Relaxed point defects in CsCuAl2Se4 (Ima2)

Each is one defect in a periodic cell, named by the atoms that it adds and removes. Nearby atoms may have rearranged, and its site needn't be the most stable one. Unless it was free, the lattice is the bulk crystal's, which may come from another functional.

One Se vacancy (Al12Cs6Cu6Se23, charge +2), relaxed in r2SCAN:
47
Lattice="0 0 10.8248 -7.7965 9.0149 5.4124 -7.7965 -9.0149 5.4124" pbc="T T T"
Se -1.428 -1.347 1.985
Al -0.521 -0.604 4.159
Se -1.476 1.582 4.282
Cu -7.746 -2.939 5.573
Se -1.276 -1.378 6.543
Cs -4.006 1.596 6.832
Se -6.39 4.452 6.842
Se -9.156 1.596 6.911
Se -9.277 -4.404 6.974
Se -6.296 -1.557 6.969
Al -7.752 0.026 8.072
Al -7.666 5.986 8.087
Al -7.705 -2.965 8.281
Al -7.75 2.996 8.263
Al -8.22 -5.775 8.48
Se -6.385 -4.707 9.398
Se -9.108 -1.437 9.421
Se -9.092 4.563 9.444
Se -6.398 1.446 9.46
Se -1.372 1.382 9.516
Cu -7.573 5.882 10.815
Cu -0.441 -0.415 10.862
Cu -7.788 0.005 10.955
Cu -7.8 -5.957 11.096
Cs -11.65 4.518 12.045
Cs -11.565 -1.739 12.061
Cs -3.934 1.448 12.141
Cs -3.836 -4.327 12.157
Se -6.287 4.519 12.329
Se -6.395 -1.446 12.401
Se -9.229 1.407 12.365
Se -9.203 -4.578 12.514
Al -7.809 2.99 13.441
Al -7.771 -8.937 13.468
Al -7.726 5.971 13.535
Al -7.773 -2.981 13.595
Al -7.802 0.011 13.743
Al -7.768 -5.989 13.848
Se -9.217 4.536 14.684
Se -13.98 -1.576 14.835
Se -6.405 1.614 14.826
Se -9.173 -1.551 14.929
Se -6.563 7.563 14.856
Se -6.384 -4.423 14.956
Cu -7.836 3.056 16.211
Cs -11.644 -1.325 17.633
Se -14.114 1.651 17.865

One Se vacancy (Al12Cs6Cu6Se23, charge -2), loosely relaxed in r2SCAN:
47
Lattice="0 0 10.8248 -7.7965 9.0149 5.4124 -7.7965 -9.0149 5.4124" pbc="T T T"
Cu -7.743 3.049 5.523
Cu -7.82 -2.987 5.597
Cu -7.857 8.544 5.791
Cs -3.773 1.49 6.716
Cs -3.985 -4.413 6.879
Se -6.409 -1.513 7.048
Se -1.418 -1.543 7.039
Se -9.158 1.641 7.001
Se -6.438 4.515 6.991
Se -9.044 -4.468 7.1
Al -8.007 6.208 7.953
Al -7.797 0.074 8.164
Al -7.379 -6.011 8.26
Al -7.823 -2.95 8.442
Al -7.781 3.115 8.384
Se -6.546 7.53 9.349
Se -9.084 -7.472 9.422
Se -9.286 -1.331 9.444
Se -6.391 1.497 9.511
Se -9.166 4.656 9.531
Se -1.283 1.393 9.624
Se -6.417 -4.275 9.806
Cu -7.875 -5.964 10.873
Cu -7.845 0.037 10.919
Cu -7.759 6.119 10.984
Se -1.858 -1.918 11.989
Cs -11.814 -1.608 12.182
Cs -3.699 1.159 12.264
Se -6.388 4.527 12.337
Se -6.485 -1.442 12.39
Se -9.252 1.416 12.409
Se -9.252 -4.622 12.522
Al -15.117 0.47 13.272
Al -7.791 2.981 13.49
Al -7.841 -3.013 13.576
Al -7.785 8.997 13.623
Al -7.789 5.973 13.703
Al -7.788 -6.037 13.838
Al -7.832 0 13.757
Se -9.177 4.388 14.822
Se -6.4 -4.398 14.907
Se -9.215 -1.556 14.927
Se -6.4 1.558 14.856
Cs -11.793 -1.68 17.472
Cs -11.692 4.271 17.664
Se -14.231 1.571 17.848
Se -14.19 -1.514 20.284

One Se vacancy (Al12Cs6Cu6Se23, charge +1, atomic moments summing to 0.4 μB), relaxed in r2SCAN:
47
Lattice="0 0 10.8248 -7.7965 9.0149 5.4124 -7.7965 -9.0149 5.4124" pbc="T T T"
Se -1.462 -1.352 1.961
Al -0.572 -0.486 4.094
Cu -7.83 -3.023 5.581
Se -1.297 -1.375 6.592
Cs -3.92 -4.489 6.698
Cs -3.98 1.558 6.793
Se -9.152 1.587 6.945
Se -6.402 4.46 6.894
Se -9.24 -4.467 7.018
Se -6.368 -1.609 6.989
Al -7.781 -6.147 8.018
Al -7.761 -0.018 8.102
Al -7.703 6.002 8.12
Al -7.768 -3.073 8.336
Al -7.755 2.989 8.304
Se -6.376 -4.7 9.415
Se -9.132 -1.454 9.463
Se -6.387 1.426 9.468
Se -1.376 1.423 9.492
Se -9.112 4.562 9.473
Se -9.233 -7.33 9.634
Cu -7.619 5.933 10.839
Cu -0.429 -0.308 10.91
Cu -7.758 -5.944 11.018
Cu -7.785 -0.005 10.963
Cs -3.881 -4.356 12.137
Cs -11.588 -1.728 12.094
Cs -3.877 1.569 12.176
Se -6.376 -1.419 12.427
Se -9.216 1.433 12.366
Se -6.311 4.562 12.351
Se -9.175 -4.556 12.472
Al -7.775 -8.925 13.478
Al -7.812 3.018 13.459
Al -7.775 -2.97 13.594
Al -7.765 6.015 13.559
Al -7.799 0.027 13.747
Al -7.753 -5.975 13.796
Se -9.223 4.542 14.715
Se -14.043 -1.528 14.85
Se -6.41 1.637 14.837
Se -6.38 -4.416 14.932
Se -9.175 -1.531 14.921
Se -6.58 7.586 14.894
Cu -7.841 3.06 16.243
Cs -11.623 -1.426 17.637
Se -14.11 1.63 17.852

One Al vacancy (Al11Cs6Cu6Se24, charge -3), relaxed in r2SCAN:
47
Lattice="0 0 10.8248 -7.7965 9.0149 5.4124 -7.7965 -9.0149 5.4124" pbc="T T T"
Cu -0.004 -0.005 0.032
Se -1.473 -1.435 1.611
Cu -7.786 -3.026 5.527
Cu -7.812 3.024 5.528
Se -6.391 -1.524 6.935
Cs -3.507 1.176 6.926
Se -9.205 1.533 6.946
Se -9.181 -4.422 7.014
Se -1.608 -1.78 6.962
Se -6.408 4.423 7.007
Al -7.714 -5.986 8.124
Al -7.794 0.003 8.094
Al -7.868 5.99 8.119
Al -7.794 -9.013 8.27
Al -7.791 -2.966 8.291
Al -7.797 2.973 8.296
Se -6.338 -4.464 9.402
Se -9.193 -1.407 9.446
Se -6.392 1.412 9.446
Se -9.239 4.478 9.411
Se -9.115 -7.403 9.455
Se -6.472 7.406 9.452
Se -1.405 1.596 9.723
Cu -7.616 -5.956 10.917
Cu -7.962 5.972 10.943
Cu -7.793 0.002 10.959
Cs -3.945 -4.447 12.141
Cs -11.64 4.453 12.136
Cs -11.713 -1.679 12.171
Cs -3.874 1.672 12.175
Se -9.148 -4.641 12.404
Se -6.419 -1.45 12.422
Se -14.115 1.437 12.437
Se -9.168 1.451 12.424
Se -6.435 4.637 12.408
Al -7.814 -3.077 13.571
Al -7.774 3.076 13.575
Al -7.722 -6.225 13.804
Al -7.794 0 13.778
Al -7.862 6.226 13.807
Se -6.389 -4.43 14.921
Se -9.21 -1.573 14.894
Se -6.382 1.572 14.9
Se -9.2 4.434 14.919
Cs -12.08 -1.168 17.747
Se -13.983 1.785 17.775
Se -14.178 -1.592 20.547

One Al vacancy (Al11Cs6Cu6Se24, charge -2, atomic moments summing to 0.7 μB), loosely relaxed in r2SCAN:
47
Lattice="0 0 10.8248 -7.7965 9.0149 5.4124 -7.7965 -9.0149 5.4124" pbc="T T T"
Se -1.424 -1.404 1.579
Al -0.003 0.002 2.926
Cu -7.794 -3.01 5.537
Cu -7.8 3.007 5.536
Cs -3.609 1.205 6.892
Se -9.21 -4.418 7.003
Se -1.593 -1.74 6.983
Se -6.391 -1.536 6.952
Se -9.198 1.542 6.962
Se -6.385 4.422 6.998
Al -7.759 -5.991 8.097
Al -7.792 0.003 8.111
Al -7.834 5.996 8.093
Al -7.797 -2.977 8.297
Al -7.79 2.983 8.302
Se -6.352 -4.513 9.382
Se -9.229 4.52 9.393
Se -9.132 -7.395 9.474
Se -9.188 -1.418 9.459
Se -6.395 1.424 9.46
Se -6.46 7.401 9.47
Se -1.394 1.552 9.683
Cu -7.589 -5.992 10.925
Cu -7.992 6.009 10.938
Cu -7.792 0.002 10.963
Cs -3.959 -4.444 12.143
Cs -11.626 4.454 12.144
Cs -11.672 -1.718 12.181
Cs -3.91 1.711 12.179
Se -9.128 -4.663 12.422
Se -6.417 -1.452 12.428
Se -14.178 1.405 12.395
Se -9.169 1.454 12.428
Se -6.457 4.664 12.423
Al -7.807 -3.07 13.583
Al -7.78 3.071 13.583
Al -7.69 -6.193 13.802
Al -7.792 0.001 13.781
Al -7.888 6.19 13.815
Se -6.389 -4.437 14.944
Se -9.207 -1.572 14.9
Se -6.38 1.576 14.901
Se -9.201 4.436 14.942
Cu -7.795 -9.014 16.183
Cs -11.981 -1.203 17.717
Se -13.987 1.745 17.791
Se -14.187 -1.554 20.516

One interstitial Se atom (Al12Cs6Cu6Se25, charge -2), relaxed in r2SCAN:
49
Lattice="0 0 10.8248 -7.7965 9.0149 5.4124 -7.7965 -9.0149 5.4124" pbc="T T T"
Cu -0.089 -0.044 0.354
Se -1.533 -1.502 1.674
Al -0.193 -0.017 3.069
Se -1.65 1.587 4.059
Cu -7.729 3.037 5.444
Cu -7.796 -2.995 5.574
Se -9.055 1.564 6.897
Cs -3.737 1.842 6.919
Se -9.202 -4.439 6.995
Se -6.297 -1.605 6.98
Se -1.614 -1.599 7.017
Se -6.423 4.513 6.971
Al -0.15 0.006 8.044
Al -7.695 -0.017 8.069
Al -7.852 6.001 8.191
Al -7.909 -6.007 8.267
Al -7.773 -3.003 8.316
Al -7.763 3.013 8.31
Se -9.143 -1.378 9.39
Se -6.346 1.457 9.43
Se -6.453 -4.565 9.533
Se -9.186 4.503 9.506
Se -12.243 1.627 9.623
Se -6.521 7.443 9.566
Cu -7.728 -0.015 10.898
Cu -8.126 -5.806 10.955
Cu -7.896 6.007 11.04
Cs -11.74 -1.243 12.016
Se -6.708 -7.464 12.101
Se -9.562 -4.265 12.081
Cs -3.89 1.417 12.06
Cs -11.819 4.228 12.062
Se -6.443 -1.484 12.368
Se -9.13 1.4 12.386
Se -6.435 4.602 12.435
Se -14.285 1.381 12.676
Al -8.045 -3.099 13.363
Al -7.777 2.97 13.545
Al -7.761 -0.059 13.764
Al -7.954 5.98 13.751
Al -6.526 -6.631 14.421
Se -6.45 -4.252 14.734
Se -9.205 -1.568 14.909
Se -6.327 1.549 14.859
Se -9.284 4.343 14.86
Se -6.617 7.557 14.873
Se -8.828 -7.432 15.017
Cs -11.708 4.189 17.661
Cs -11.793 -0.942 17.765

One interstitial Se atom (Al12Cs6Cu6Se25, charge -1, atomic moments summing to 0.7 μB), relaxed in r2SCAN:
49
Lattice="0 0 10.8248 -7.7965 9.0149 5.4124 -7.7965 -9.0149 5.4124" pbc="T T T"
Se -1.493 -1.462 1.664
Al -0.093 -0.027 3.029
Se -1.48 1.58 4.118
Cu -7.798 3.018 5.459
Cu -7.843 -2.95 5.612
Cu -7.843 8.96 5.71
Se -9.129 1.564 6.942
Cs -3.826 1.768 6.855
Se -9.206 -4.454 7.011
Se -6.343 -1.582 7.005
Se -1.554 -1.558 6.982
Se -6.444 4.483 6.951
Al -7.747 -0.005 8.107
Al -0.086 -0.004 8.059
Al -7.843 -6.008 8.213
Al -7.836 5.999 8.167
Al -7.79 -3 8.342
Al -7.787 3.009 8.32
Se -9.182 -1.4 9.421
Se -6.43 -4.577 9.518
Se -6.378 1.459 9.458
Se -12.368 1.613 9.518
Se -9.19 4.537 9.498
Se -6.455 7.42 9.526
Cu -7.785 0.006 10.91
Cu -7.87 6.018 11.016
Cu -8.023 -5.843 11.065
Cs -11.782 4.282 12.047
Se -9.506 -4.36 12.139
Cs -11.744 -1.361 12.053
Cs -3.891 1.465 12.135
Se -6.549 -7.433 12.172
Se -6.479 -1.471 12.363
Se -9.196 1.412 12.383
Se -6.444 4.589 12.424
Se -14.222 1.393 12.584
Al -8.033 -3.074 13.381
Al -7.817 2.978 13.532
Al -7.94 5.984 13.737
Al -7.817 -0.048 13.753
Al -6.675 -6.514 14.47
Se -6.442 -4.188 14.796
Se -9.298 4.373 14.846
Se -9.249 -1.579 14.89
Se -6.397 1.546 14.862
Se -6.572 7.543 14.866
Se -8.873 -7.443 14.974
Cs -11.741 -1.191 17.679
Cs -11.698 4.333 17.65

One interstitial Al atom (Al13Cs6Cu6Se24, charge +3), relaxed in r2SCAN:
49
Lattice="0 0 10.8248 -7.7965 9.0149 5.4124 -7.7965 -9.0149 5.4124" pbc="T T T"
Se -1.334 -1.424 1.587
Cu -7.847 -2.997 5.51
Cu -7.804 2.992 5.569
Cs -4.035 1.286 6.693
Se -6.405 -1.612 6.948
Se -1.389 -1.558 6.914
Se -9.152 -4.483 7.036
Se -9.198 1.555 7.018
Se -6.323 4.385 6.966
Al -7.786 -0.017 8.136
Al -7.678 5.945 8.108
Al -7.717 -5.957 8.164
Al -7.75 2.965 8.349
Al -7.725 -3.004 8.378
Al -7.788 8.896 8.44
Se -6.254 -4.604 9.463
Se -9.123 -1.478 9.52
Se -6.376 1.379 9.497
Se -1.387 1.487 9.504
Se -9.118 4.598 9.457
Se -8.955 -7.445 9.583
Cu -7.72 6.001 10.912
Cu -7.661 -5.887 10.992
Cu -15.397 -0.211 11.036
Cu -7.753 -0.027 11.014
Se -9.29 -4.414 12.12
Cs -11.658 -1.534 12.119
Cs -11.566 4.643 12.138
Cs -3.788 -4.381 12.177
Se -14.013 1.514 12.283
Cs -3.967 1.687 12.255
Se -9.195 1.404 12.401
Se -6.387 4.579 12.404
Se -6.345 -1.486 12.491
Al -7.941 -2.896 13.443
Al -8.136 -5.856 13.479
Al -7.811 2.989 13.536
Al -7.823 8.905 13.515
Al -7.83 5.946 13.725
Al -7.788 0.018 13.784
Se -6.573 -4.583 14.938
Se -14.069 -1.582 14.854
Se -9.232 -1.578 14.893
Se -6.414 1.585 14.901
Se -9.2 4.43 14.895
Al -6.803 -6.979 15.43
Cs -11.591 -1.584 17.607
Se -14.096 1.63 18.245
Se -14.18 -1.471 20.259

One interstitial Al atom (Al13Cs6Cu6Se24, charge +2, atomic moments summing to 0.5 μB), loosely relaxed in r2SCAN:
49
Lattice="0 0 10.8248 -7.7965 9.0149 5.4124 -7.7965 -9.0149 5.4124" pbc="T T T"
Se -1.357 -1.445 1.589
Al -0.078 -0.068 3.056
Se -1.402 1.597 4.085
Al -6.376 -7.15 4.652
Cu -7.785 -3.023 5.427
Cu -7.789 3 5.576
Cs -3.953 1.391 6.78
Se -6.405 -1.6 6.935
Se -9.163 -4.447 6.953
Se -1.431 -1.568 6.972
Se -9.204 1.572 7.001
Se -6.347 4.421 7.008
Al -7.796 -0.011 8.111
Al -7.825 -5.95 8.181
Al -7.731 5.967 8.159
Al -7.773 -2.987 8.334
Al -7.778 2.98 8.356
Se -6.365 -4.57 9.472
Se -9.161 -1.448 9.488
Se -6.396 1.386 9.482
Se -9.163 4.578 9.484
Cu -7.801 -5.934 10.914
Cu -7.779 -0.021 11
Cu -7.775 5.986 10.963
Cu -15.35 -0.205 11.128
Cs -11.678 -1.545 12.151
Cs -3.934 1.612 12.168
Cs -11.611 4.567 12.187
Se -9.283 -4.482 12.285
Se -9.189 1.427 12.419
Se -6.383 4.596 12.429
Se -6.368 -1.476 12.461
Se -14.091 1.454 12.538
Al -7.77 8.964 13.407
Al -7.899 -5.914 13.487
Al -7.884 -2.943 13.512
Al -7.79 3 13.559
Al -7.777 0.016 13.779
Al -7.823 5.98 13.752
Se -8.937 -7.53 14.946
Se -6.415 -4.572 14.871
Se -14.173 -1.554 14.925
Se -9.215 -1.562 14.9
Se -6.388 1.582 14.906
Se -9.184 4.443 14.915
Cs -11.626 -1.506 17.593
Cs -11.627 4.58 17.577
Se -14.177 1.587 17.752
Se -14.166 -1.404 20.236

Se in place of one Cs atom (Al12Cs5Cu6Se25, charge +1), relaxed in r2SCAN:
48
Lattice="0 0 10.8248 -7.7965 9.0149 5.4124 -7.7965 -9.0149 5.4124" pbc="T T T"
Cu -0.032 0.032 0.127
Se -1.434 -1.281 1.646
Cu -7.719 -2.929 5.499
Cs -3.899 1.515 6.732
Se -6.708 4.449 6.785
Se -6.289 -1.422 6.866
Se -1.509 -1.414 6.858
Se -9.004 -4.425 7.003
Se -9.333 1.538 7.073
Al -7.637 -6.045 8.038
Al -7.755 0.038 8.096
Al -0.045 0.034 8.099
Al -7.917 6.033 8.121
Al -7.532 -2.942 8.191
Al -7.953 3.06 8.356
Se -6.063 -4.64 9.385
Se -8.964 -7.385 9.499
Se -8.966 -1.537 9.473
Se -6.453 1.554 9.461
Se -9.294 4.649 9.514
Cu -7.446 -6.062 10.892
Cu -7.749 0.04 10.944
Cu -7.871 6.093 10.912
Cs -11.691 -1.667 12.027
Se -8.871 -4.566 12.204
Cs -3.902 1.617 12.216
Cs -3.896 -4.433 12.32
Se -14.037 1.402 12.342
Se -9.352 1.394 12.33
Se -6.594 4.588 12.411
Se -6.345 -1.287 12.465
Al -7.972 2.971 13.444
Al -7.655 -2.981 13.537
Al -8.074 6.067 13.593
Al -7.936 0.001 13.749
Se -11.729 3.42 13.749
Al -7.631 -5.958 13.777
Al -15.443 0 13.767
Se -14.132 -1.674 14.829
Se -9.244 -1.674 14.824
Se -9.546 4.388 14.777
Se -9.134 -7.463 14.88
Se -6.287 -4.375 14.937
Se -6.629 1.638 14.901
Se -6.646 7.465 14.894
Cu -8.146 2.972 16.286
Cs -11.697 -1.449 17.634
Se -14.052 1.526 17.905

Se in place of one Cs atom (Al12Cs5Cu6Se25, charge -3), relaxed in r2SCAN:
48
Lattice="0 0 10.8248 -7.7965 9.0149 5.4124 -7.7965 -9.0149 5.4124" pbc="T T T"
Se -1.365 -1.425 1.574
Al -0.129 0.065 3.107
Se -1.657 1.356 4.239
Cu -7.85 3.035 5.59
Se -6.53 -1.165 6.638
Cs -3.942 1.298 6.833
Se -8.732 -4.526 6.929
Se -6.398 4.458 7.019
Se -4.948 -4.128 7.07
Se -1.419 -1.612 7.071
Se -9.338 1.703 7.066
Al -6.6 -5.611 7.666
Al -7.07 -3.065 8.078
Al -7.887 0.069 8.079
Al -7.794 6.04 8.183
Al -7.848 3.073 8.389
Se -8.949 -1.606 9.346
Se -1.368 1.399 9.522
Se -6.458 1.488 9.49
Se -9.213 4.645 9.531
Se -6.649 -4.732 9.925
Cu -15.54 -0.053 10.894
Cu -7.885 -0.008 10.877
Cu -7.781 6.027 11.022
Cu -8.231 -6.128 11.057
Cs -11.636 -1.499 12.019
Cs -3.891 -4.357 12.094
Se -9.261 1.452 12.343
Cs -3.74 1.736 12.263
Se -6.5 -1.449 12.361
Se -6.388 4.518 12.405
Se -9.542 -4.62 12.533
Se -14.094 1.134 12.519
Al -7.95 -3.055 13.434
Al -7.864 2.984 13.515
Al -7.789 8.974 13.557
Al -7.888 -6.024 13.655
Al -7.873 0.005 13.679
Al -7.799 5.971 13.762
Se -6.449 -4.434 14.648
Se -9.318 -1.542 14.772
Se -6.488 1.556 14.868
Se -9.194 4.414 14.879
Se -14.212 -1.569 14.964
Cu -7.836 -2.95 16.145
Cs -11.515 -1.828 17.6
Se -14.282 1.512 17.768
Se -14.135 -1.503 20.267

Se in place of one Cs atom (Al12Cs5Cu6Se25, charge -2, atomic moments summing to 0.7 μB), relaxed in r2SCAN:
48
Lattice="0 0 10.8248 -7.7965 9.0149 5.4124 -7.7965 -9.0149 5.4124" pbc="T T T"
Se -1.398 -1.435 1.581
Al -0.115 0.048 3.054
Se -1.565 1.475 4.141
Cu -7.782 8.939 5.472
Cu -7.888 3.037 5.577
Se -6.532 -1.206 6.653
Cs -3.905 1.306 6.76
Se -8.867 -4.492 6.91
Se -1.406 -1.576 7.041
Se -6.422 4.453 6.997
Se -9.352 1.694 7.066
Se -5.087 -4.223 7.303
Al -6.898 -5.685 7.653
Al -7.26 -3.023 8.108
Al -7.887 0.081 8.064
Al -7.806 6.03 8.174
Al -7.851 3.068 8.382
Se -8.968 -1.59 9.353
Se -1.366 1.425 9.52
Se -6.444 1.473 9.456
Se -9.21 4.636 9.54
Se -6.611 -4.707 9.869
Cu -7.828 -0.025 10.888
Cu -7.774 6.035 11.008
Cu -8.075 -6.231 11.067
Cs -11.649 -1.543 12.036
Cs -3.85 -4.336 12.129
Cs -3.834 1.638 12.242
Se -9.239 1.428 12.317
Se -6.416 -1.428 12.384
Se -6.392 4.528 12.398
Se -9.325 -4.63 12.476
Se -14.109 1.15 12.454
Al -7.834 -3.03 13.473
Al -7.871 2.987 13.496
Al -7.782 8.978 13.575
Al -7.856 0.01 13.68
Al -7.818 5.969 13.745
Al -7.788 -6.016 13.759
Se -9.293 -1.565 14.748
Se -6.358 -4.407 14.759
Se -9.23 4.41 14.842
Se -14.216 -1.561 14.932
Se -6.504 1.571 14.881
Cu -7.823 -2.928 16.165
Cs -11.587 -1.697 17.574
Se -14.197 1.525 17.847
Se -14.164 -1.519 20.285

Se in place of one Cu atom (Al12Cs6Cu5Se25, charge +3), loosely relaxed in r2SCAN:
48
Lattice="0 0 10.8248 -7.7965 9.0149 5.4124 -7.7965 -9.0149 5.4124" pbc="T T T"
Se -1.297 -1.459 1.86
Al -0.006 -0.002 3.404
Se -1.544 1.575 4.227
Cu -7.78 -3.026 5.536
Cu -7.831 3.024 5.541
Se -1.518 -1.531 6.833
Cs -4.069 1.41 6.795
Se -9.272 -4.426 6.964
Se -6.401 -1.583 6.973
Se -9.216 1.586 6.977
Se -6.324 4.422 6.961
Al -7.806 0.003 8.121
Al -8.056 -5.925 8.284
Al -7.795 -2.994 8.315
Al -7.81 2.997 8.307
Al -7.541 5.929 8.273
Se -6.429 -4.626 9.447
Se -9.173 4.633 9.439
Se -9.156 -1.444 9.494
Se -6.45 1.448 9.49
Cu -7.796 -5.992 10.96
Cu -7.794 0 10.98
Cu -7.809 5.995 10.952
Se -15.574 0.013 11.071
Cs -3.896 -4.491 12.131
Cs -11.694 4.498 12.134
Cs -11.586 -1.685 12.152
Cs -4.019 1.682 12.156
Se -6.37 -1.424 12.4
Se -9.206 1.422 12.402
Se -6.46 4.623 12.446
Se -9.152 -4.634 12.462
Se -14.293 1.464 12.693
Al -7.538 -5.959 13.637
Al -7.742 -2.993 13.558
Al -7.854 2.996 13.578
Al -8.047 5.961 13.641
Al -7.779 0.003 13.764
Se -9.056 -7.527 14.711
Se -6.502 7.512 14.687
Se -6.293 -4.422 14.891
Se -9.151 -1.596 14.894
Se -6.427 1.609 14.906
Se -9.304 4.431 14.896
Se -14.057 -1.573 15.052
Cs -11.522 -1.405 17.603
Se -14.069 1.536 17.65
Al -15.579 -0.006 18.616

Se in place of one Cu atom (Al12Cs6Cu5Se25, charge +1), relaxed in r2SCAN:
48
Lattice="0 0 10.8248 -7.7965 9.0149 5.4124 -7.7965 -9.0149 5.4124" pbc="T T T"
Se -1.442 -1.412 2.034
Se -1.556 1.656 4.165
Cu -7.782 -3.022 5.478
Cu -7.823 3.028 5.52
Se -7.367 8.472 6.024
Cs -3.925 -4.389 6.709
Cs -4.011 1.616 6.784
Se -9.246 -4.425 6.935
Se -6.396 -1.561 6.914
Se -1.485 -1.574 6.9
Se -9.2 1.571 6.963
Se -6.447 4.489 7.024
Al -0.086 0.083 7.94
Al -7.783 -0.006 8.098
Al -7.971 -5.957 8.182
Al -7.782 -2.985 8.267
Al -7.82 2.973 8.345
Al -7.739 5.939 8.368
Al -7.799 -9.005 8.924
Se -1.434 1.496 9.262
Se -6.393 -4.595 9.372
Se -9.132 -1.439 9.476
Se -6.411 1.419 9.457
Se -9.225 4.478 9.551
Cu -7.824 -5.899 10.894
Cu -7.766 0.012 10.994
Cu -7.839 5.893 11.023
Cs -11.652 -1.693 12.149
Cs -3.928 1.643 12.067
Se -6.416 -7.416 12.212
Se -9.183 -4.429 12.278
Se -6.306 -1.383 12.408
Se -9.21 1.437 12.411
Se -6.377 4.532 12.417
Se -14.192 1.362 12.807
Al -7.739 -2.961 13.487
Al -7.852 -5.965 13.594
Al -7.818 3 13.558
Al -7.85 5.995 13.641
Al -7.766 0.021 13.744
Se -6.423 -4.479 14.818
Se -9.159 -1.568 14.845
Se -6.4 1.601 14.903
Se -9.202 4.495 14.884
Se -14.128 -1.65 15.13
Cs -11.508 -1.382 17.547
Cs -11.721 4.404 17.548
Se -14.141 -1.381 19.982

Se in place of one Al atom (Al11Cs6Cu6Se25, charge +1), relaxed in r2SCAN:
48
Lattice="0 0 10.8248 -7.7965 9.0149 5.4124 -7.7965 -9.0149 5.4124" pbc="T T T"
Se -1.449 -1.643 1.454
Se -0.001 -0.002 2.847
Cu -7.786 -2.956 5.541
Cu -7.809 2.956 5.538
Cu -7.794 -9.013 5.765
Cs -3.833 -4.397 6.778
Cs -3.907 1.399 6.787
Se -9.239 -4.348 6.971
Se -6.379 -1.548 6.991
Se -9.208 1.547 6.994
Se -6.348 4.345 6.965
Al -7.811 -5.87 8.075
Al -7.794 -0.002 8.143
Al -7.774 5.867 8.07
Al -7.797 -2.952 8.343
Al -7.791 2.955 8.343
Se -9.253 -7.222 9.446
Se -6.332 7.222 9.436
Se -6.409 -4.541 9.472
Se -9.187 -1.414 9.502
Se -6.404 1.415 9.5
Se -1.375 1.373 9.535
Se -9.179 4.546 9.471
Cu -7.841 -5.951 10.968
Cu -7.794 0.002 10.998
Cu -7.746 5.96 10.963
Cs -11.622 -1.602 12.149
Cs -3.963 1.614 12.153
Se -14.139 1.641 12.282
Se -6.436 -7.422 12.384
Se -6.385 -1.456 12.416
Se -9.203 1.458 12.42
Se -9.148 7.423 12.383
Se -9.216 -4.599 12.473
Se -6.372 4.6 12.469
Al -7.788 -3.003 13.578
Al -7.799 3.006 13.578
Al -7.805 -6.018 13.823
Al -7.793 0 13.752
Al -7.777 6.021 13.822
Se -6.402 -4.45 14.935
Se -9.195 -1.556 14.896
Se -6.394 1.56 14.897
Se -9.185 4.457 14.935
Cs -11.681 -1.399 17.613
Cs -11.753 4.389 17.599
Al -15.59 0.001 18.944
Se -14.212 -1.37 20.362

Cs in place of one Se atom (Al12Cs7Cu6Se23, charge +1), relaxed in r2SCAN:
48
Lattice="0 0 10.8248 -7.7965 9.0149 5.4124 -7.7965 -9.0149 5.4124" pbc="T T T"
Se -1.442 -1.342 1.514
Al -0.318 0.037 3.152
Se -1.615 1.626 4.312
Cu -7.847 -3.097 5.588
Cu -7.933 2.986 5.665
Cu -7.963 -8.131 6.356
Cs -3.847 -3.985 6.883
Se -9.323 -4.517 6.962
Cs -3.98 1.39 6.984
Se -6.522 -1.6 7.075
Se -1.316 -1.492 7.094
Se -9.342 1.521 7.074
Se -6.517 4.415 7.079
Al -7.994 -6.303 7.963
Al -7.907 6.078 8.116
Al -7.929 -0.057 8.229
Al -7.879 -3.17 8.346
Al -7.944 3.003 8.41
Se -6.45 -4.887 9.241
Se -9.277 -1.578 9.542
Se -9.346 4.648 9.458
Se -6.525 7.527 9.474
Se -6.582 1.424 9.577
Cs -11.768 1.456 9.832
Cu -7.883 6.025 10.939
Cu -7.742 -6.092 10.969
Cu -7.972 -0.049 11.017
Cs -4.014 -4.116 11.97
Cs -11.701 -2.144 12.295
Cs -4.02 1.575 12.274
Se -6.523 4.506 12.349
Se -9.067 -4.616 12.447
Se -6.45 -1.373 12.456
Se -9.352 1.386 12.521
Al -7.757 -3 13.621
Al -7.912 2.994 13.578
Al -7.657 -5.997 13.799
Al -7.883 -0.008 13.847
Al -7.734 6.009 13.81
Se -9.202 4.485 14.941
Se -6.293 -4.407 14.956
Se -9.22 -1.636 14.952
Se -6.532 1.594 14.975
Se -8.947 -7.559 15.067
Cs -11.761 -1.825 17.486
Se -14.096 1.549 17.842
Al -15.439 -0.02 19.084
Se -14.071 -1.498 20.348

Cs in place of one Se atom (Al12Cs7Cu6Se23, charge +3), relaxed in r2SCAN:
48
Lattice="0 0 10.8248 -7.7965 9.0149 5.4124 -7.7965 -9.0149 5.4124" pbc="T T T"
Se -1.405 -1.287 1.96
Se -1.428 1.582 4.31
Cu -7.798 -2.907 5.507
Cs -3.86 -4.13 6.496
Se -1.27 -1.35 6.537
Cs -4.039 1.578 6.817
Se -6.466 4.423 6.779
Se -9.229 -4.464 6.931
Se -6.369 -1.51 6.903
Se -9.265 1.595 6.952
Al -7.685 5.997 8.029
Al -7.821 0.025 8.064
Al -7.698 -2.976 8.23
Al -7.808 3.006 8.246
Al -8.185 -5.804 8.464
Se -6.331 -4.713 9.34
Se -9.119 -1.493 9.405
Se -6.456 1.455 9.432
Se -9.13 4.608 9.394
Se -1.373 1.41 9.48
Al -8.296 8.413 9.545
Cu -0.449 -0.359 10.829
Cu -7.62 5.921 10.757
Cu -7.825 -0.005 10.902
Cu -7.696 -5.985 11.085
Cs -11.62 -1.994 11.909
Cs -3.967 1.487 12.13
Cs -3.882 -4.004 12.204
Se -9.299 1.401 12.287
Se -6.4 4.504 12.291
Se -9.17 -4.607 12.432
Se -6.452 -1.411 12.381
Al -7.902 2.982 13.406
Al -7.756 -8.933 13.472
Al -7.824 -2.976 13.548
Al -7.819 5.97 13.514
Al -7.876 0.012 13.702
Al -7.753 -5.981 13.82
Se -9.329 4.52 14.651
Se -13.953 -1.583 14.793
Se -6.516 1.619 14.812
Se -6.416 -4.378 14.923
Se -9.274 -1.557 14.873
Se -6.619 7.512 14.858
Cs -11.654 1.47 15.056
Cu -7.966 3.027 16.208
Cs -11.709 -1.787 17.749
Se -14.044 1.636 17.906
